Relaxed surfaces of MgPdTeO6 (P312)

Miller indices refer to the conventional cell with roughly a = 5.2 Å, c = 4.5 Å. A slab's termination, or an adsorbate's site, needn't be the most stable one. Unless it was free, the lattice is the bulk crystal's, which may come from another functional.

A (0001) slab (6 Mg, 36 O, 6 Pd and 6 Te atoms), relaxed in r2SCAN:
54
Lattice="5.0798 0 0 0 8.7985 0 0 0 27.8861" pbc="T T F"
O 1.9 0.048 8.285
O 4.138 1.635 8.276
O 1.606 2.795 8.321
O 4.408 4.38 8.326
O 1.576 6.013 8.337
O 4.153 7.13 8.286
Mg 0.006 8.783 8.812
Te 2.55 1.542 9.367
Pd 0.006 2.944 9.421
Te 5.074 5.799 9.369
Pd 2.539 7.321 9.388
O 3.484 0.085 10.324
O 0.882 1.351 10.378
O 0.759 7.367 10.352
O 3.359 2.865 10.491
O 0.778 4.44 10.511
O 3.459 5.9 10.46
Mg 2.547 4.413 11.627
Mg 0 8.797 11.789
O 1.799 0.04 12.873
O 4.157 1.528 12.888
O 1.676 2.825 12.873
O 4.315 4.44 12.887
O 1.609 5.936 12.869
O 4.221 7.242 12.885
Te 2.541 1.469 13.949
Pd 0.001 2.935 13.942
Te 5.079 5.868 13.937
Pd 2.538 7.334 13.944
O 3.304 0.041 14.999
O 0.931 1.537 15.017
O 3.399 2.842 15.001
O 0.741 4.439 15.013
O 3.463 5.927 14.998
O 0.864 7.224 15.014
Mg 2.54 4.398 16.097
Mg 5.073 0.014 16.259
O 1.762 0.041 17.375
O 4.161 1.5 17.426
O 4.261 7.265 17.395
O 1.781 2.968 17.534
O 1.658 5.75 17.508
O 4.135 4.485 17.562
Te 2.546 1.399 18.517
Pd 0.001 2.922 18.498
Te 5.07 5.941 18.519
Pd 2.534 7.343 18.465
Mg 2.534 4.383 19.075
O 0.964 1.614 19.549
O 3.467 2.731 19.6
O 0.64 4.447 19.601
O 3.482 6.034 19.61
O 0.934 7.194 19.565
O 3.212 8.779 19.56

A (0001) slab (3 Mg, 18 O, 3 Pd and 3 Te atoms), relaxed in r2SCAN with the first 9 atoms held:
27
Lattice="5.0798 0 0 -2.5399 4.3992 0 0 0 26.6859" pbc="T T F"
O 1.781 0.038 11.682
O 4.156 1.523 11.682
O 1.683 2.838 11.682
Te 2.54 1.466 12.743
Pd 0 2.933 12.743
O 3.299 0.038 13.804
O 0.924 1.523 13.804
O 3.397 2.838 13.804
Mg 0 0 15.004
O -0.936 1.629 7.138
O 1.598 2.774 7.138
O -0.661 4.396 7.138
Te 2.54 1.466 8.166
Pd 0 2.933 8.218
O 3.32 0.057 9.28
O 0.929 1.496 9.28
O 3.37 2.847 9.28
Mg 0 0 10.353
O 1.581 0.113 16.46
O 4.191 1.313 16.46
O 1.847 2.973 16.46
Pd 0 2.933 17.431
Te 2.54 1.466 17.453
Mg 0 0 17.995
O 3.205 0.064 18.579
O 0.993 1.592 18.579
O 3.422 2.743 18.579
